Relaxed crystal structures

Y11Ni4In9 (Cmmm), relaxed in r2SCAN:
{"group": "Cmmm", "cell": {"a": 14.408, "b": 21.645, "c": 3.638}, "sites": [["Y", "2a", 0, 0, 0], ["Y", "4g", 0.3124, 0, 0], ["Y", "4i", 0, 0.1611, 0], ["Y", "4i", 0, 0.3746, 0], ["Y", "8p", 0.2477, 0.1686, 0], ["Ni", "8q", 0.1522, 0.3987, 0.5], ["In", "2c", 0.5, 0, 0.5], ["In", "8q", 0.1044, 0.2642, 0.5], ["In", "8q", 0.149, 0.0707, 0.5]]}

V2Ni2In (P4/mbm), relaxed in r2SCAN:
{"group": "P4/mbm", "cell": {"a": 6.902, "c": 2.911}, "sites": [["V", "4h", 0.1653, 0.6653, 0.5], ["Ni", "4g", 0.3745, 0.8745, 0], ["In", "2a", 0, 0, 0]]}

V3In (Pm-3n), relaxed in r2SCAN:
{"group": "Pm-3n", "cell": {"a": 5.042}, "sites": [["In", "2a", 0, 0, 0], ["V", "6c", 0.25, 0, 0.5]]}

V5NiIn2 (I4/mcm), relaxed in r2SCAN:
{"group": "I4/mcm", "cell": {"a": 10.419, "c": 4.625}, "sites": [["V", "16k", 0.0655, 0.2015, 0], ["V", "4b", 0, 0.5, 0.25], ["Ni", "4a", 0, 0, 0.25], ["In", "8h", 0.1699, 0.6699, 0]]}

V2NiIn5 (P4/mbm), relaxed in r2SCAN:
{"group": "P4/mbm", "cell": {"a": 10.063, "c": 2.998}, "sites": [["V", "4h", 0.175, 0.675, 0.5], ["Ni", "2b", 0, 0, 0.5], ["In", "2d", 0, 0.5, 0], ["In", "8i", 0.0678, 0.2092, 0]]}

V2NiIn5 (P4/mbm), relaxed in LDA:
{"group": "P4/mbm", "cell": {"a": 9.835, "c": 2.891}, "sites": [["V", "4h", 0.175, 0.675, 0.5], ["Ni", "2b", 0, 0, 0.5], ["In", "2d", 0, 0.5, 0], ["In", "8i", 0.0683, 0.2108, 0]]}

Co3NiIn6 (Cm), relaxed in r2SCAN:
{"group": "Cm", "cell": {"a": 7.555, "b": 4.487, "c": 10.63, "beta": 90.75}, "sites": [["Co", "2a", 0, 0, 0], ["Co", "2a", 0.0144, 0, 0.5061], ["Co", "2a", 0.3109, 0, 0.6287], ["Ni", "2a", 0.3315, 0, 0.1374], ["In", "2a", 0.3282, 0, 0.891], ["In", "2a", 0.34, 0, 0.386], ["In", "2a", 0.6634, 0, 0.5691], ["In", "2a", 0.6655, 0, 0.0665], ["In", "2a", 0.986, 0, 0.7519], ["In", "2a", 0.9996, 0, 0.2449]]}

Co3NiIn6 (P3m1), no spin, relaxed in r2SCAN:
{"group": "P3m1", "cell": {"a": 4.357, "c": 10.586}, "sites": [["Co", "1a", 0, 0, 0], ["Co", "1a", 0, 0, 0.4995], ["Co", "1b", "1/3", "2/3", 0.1363], ["Ni", "1b", "1/3", "2/3", 0.6378], ["In", "1a", 0, 0, 0.246], ["In", "1a", 0, 0, 0.7463], ["In", "1b", "1/3", "2/3", 0.3898], ["In", "1b", "1/3", "2/3", 0.8919], ["In", "1c", "2/3", "1/3", 0.0687], ["In", "1c", "2/3", "1/3", 0.5639]]}

CoIn2 (P4/mmm), no spin, relaxed in r2SCAN:
{"group": "P4/mmm", "cell": {"a": 4.452, "c": 2.902}, "sites": [["Co", "1a", 0, 0, 0], ["In", "2e", 0, 0.5, 0.5]]}

Co2NiIn7 (I4/mmm), relaxed in r2SCAN:
{"group": "I4/mmm", "cell": {"a": 9.2, "c": 9.321}, "sites": [["Co", "8i", 0.3692, 0, 0], ["Ni", "4e", 0, 0, 0.3527], ["In", "8j", 0.2555, 0.5, 0], ["In", "4d", 0, 0.5, 0.25], ["In", "16m", 0.1611, 0.1611, 0.1592]]}

Co5Ni2In11 (F222), relaxed in r2SCAN:
{"group": "F222", "cell": {"a": 5.2, "b": 9.286, "c": 26.921}, "sites": [["In", "4a", 0, 0, 0], ["Co", "4b", 0, 0, 0.5], ["Co", "8h", 0.25, 0.25, 0.0021], ["In", "16k", -0.0103, 0.3377, 0.0844], ["Ni", "8g", 0, 0, 0.6673], ["Co", "8h", 0.25, 0.25, 0.8352], ["In", "8g", 0, 0, 0.1434], ["In", "8h", 0.25, 0.25, 0.1923], ["In", "8i", 0.25, 0.5915, 0.25]]}

CoNi2In5 (C222), relaxed in r2SCAN:
{"group": "C222", "cell": {"a": 5.309, "b": 9.166, "c": 17.829}, "sites": [["In", "2a", 0, 0, 0], ["Co", "2b", 0, 0.5, 0], ["Co", "4k", 0.25, 0.25, 0.002], ["In", "8l", -0.0062, 0.3335, 0.1269], ["Ni", "4j", 0, 0.5, 0.2483], ["Ni", "4k", 0.25, 0.25, 0.748], ["In", "4i", 0, 0, 0.2137], ["In", "4k", 0.25, 0.25, 0.2908], ["In", "8l", 0.246, 0.5807, 0.3755], ["Ni", "2c", 0.5, 0, 0.5], ["Ni", "2d", 0, 0, 0.5], ["In", "4k", 0.25, 0.25, 0.4607]]}

CoNiIn3 (C222), relaxed in r2SCAN:
{"group": "C222", "cell": {"a": 5.254, "b": 9.134, "c": 22.452}, "sites": [["Ni", "2a", 0, 0, 0], ["Ni", "2b", 0, 0.5, 0], ["In", "4k", 0.25, 0.25, 0.0306], ["In", "8l", 0.2512, 0.5811, 0.099], ["In", "4k", 0.25, 0.25, 0.2], ["Co", "4i", 0, 0, 0.2018], ["Co", "4j", 0, 0.5, 0.2], ["Co", "4k", 0.25, 0.25, 0.8012], ["In", "8l", 0.2459, 0.586, 0.3014], ["Ni", "4j", 0, 0.5, 0.3991], ["Ni", "4k", 0.25, 0.25, 0.5993], ["In", "4k", 0.25, 0.25, 0.3703], ["In", "4i", 0, 0, 0.4321], ["In", "4h", 0, 0.3366, 0.5]]}

CoNiIn3 (C222), relaxed in LDA:
{"group": "C222", "cell": {"a": 5.196, "b": 8.906, "c": 21.752}, "sites": [["Ni", "2a", 0, 0, 0], ["Ni", "2b", 0, 0.5, 0], ["In", "4k", 0.25, 0.25, 0.0309], ["In", "8l", 0.2515, 0.579, 0.1018], ["In", "4k", 0.25, 0.25, 0.1997], ["Co", "4i", 0, 0, 0.2015], ["Co", "4j", 0, 0.5, 0.1993], ["Co", "4k", 0.25, 0.25, 0.8024], ["In", "8l", 0.2459, 0.5849, 0.2972], ["Ni", "4j", 0, 0.5, 0.3974], ["Ni", "4k", 0.25, 0.25, 0.601], ["In", "4k", 0.25, 0.25, 0.3671], ["In", "4i", 0, 0, 0.4311], ["In", "4h", 0, 0.3349, 0.5]]}

Co6Ni3In14 (C222), relaxed in LDA:
{"group": "C222", "cell": {"a": 5.331, "b": 8.661, "c": 17.228}, "sites": [["Ni", "2a", 0, 0, 0], ["Ni", "2b", 0, 0.5, 0], ["In", "4k", 0.25, 0.25, 0.0368], ["In", "8l", 0.2492, 0.5746, 0.1284], ["In", "4k", 0.25, 0.25, 0.2523], ["Co", "4i", 0, 0, 0.2508], ["Co", "4j", 0, 0.5, 0.2526], ["Co", "4k", 0.25, 0.25, 0.7488], ["In", "8l", 0.2483, 0.5744, 0.3755], ["In", "4k", 0.25, 0.25, 0.4624], ["Ni", "2d", 0, 0, 0.5]]}

Co5Ni2In11 (P1), relaxed in LDA:
{"group": "P1", "cell": {"a": 5.089, "b": 5.323, "c": 13.231, "alpha": 95.71, "beta": 78.78, "gamma": 120.51}, "sites": [["In", "1a", 0, 0, 0], ["Co", "1a", 0.4764, -0.0453, -0.0008], ["Co", "1a", 0.5196, 0.4825, 0.0025], ["Co", "1a", -0.0061, 0.4957, 0.9957], ["In", "1a", 0.2502, 0.6334, 0.1625], ["In", "1a", 0.5736, 0.2805, 0.1623], ["In", "1a", 0.8552, -0.0422, 0.2786], ["Ni", "1a", 0.3275, -0.0426, 0.333], ["Ni", "1a", 0.8288, 0.4569, 0.3301], ["In", "1a", 0.3018, 0.4581, 0.3851], ["In", "1a", 0.5913, 0.1368, 0.5012], ["In", "1a", 0.8954, 0.7784, 0.5014], ["In", "1a", 0.1837, 0.4584, 0.6215], ["Co", "1a", 0.6599, -0.0411, 0.6682], ["Co", "1a", 0.6578, 0.4569, 0.6709], ["In", "1a", 0.1361, -0.0423, 0.7139], ["In", "1a", 0.4326, 0.6378, 0.8362], ["In", "1a", 0.718, 0.2771, 0.8364]]}

Co5Ni2In11 (C2), relaxed in r2SCAN:
{"group": "C2", "cell": {"a": 5.251, "b": 27.097, "c": 5.222, "beta": 118.54}, "sites": [["Co", "2a", 0, 0, 0], ["Co", "2a", 0, 0.168, 0], ["Co", "2a", 0, 0.5029, 0], ["Co", "2b", 0, 0.0015, 0.5], ["Co", "2b", 0, 0.1691, 0.5], ["Ni", "2a", 0, 0.3371, 0], ["Ni", "2b", 0, 0.8353, 0.5], ["In", "2a", 0, 0.6962, 0], ["In", "2a", 0, 0.8097, 0], ["In", "2b", 0, 0.3594, 0.5], ["In", "2b", 0, 0.5015, 0.5], ["In", "2b", 0, 0.643, 0.5], ["In", "4c", 0.165, 0.0853, 0.8304], ["In", "4c", 0.167, 0.2534, 0.3245], ["In", "4c", 0.1732, 0.9177, 0.8279]]}
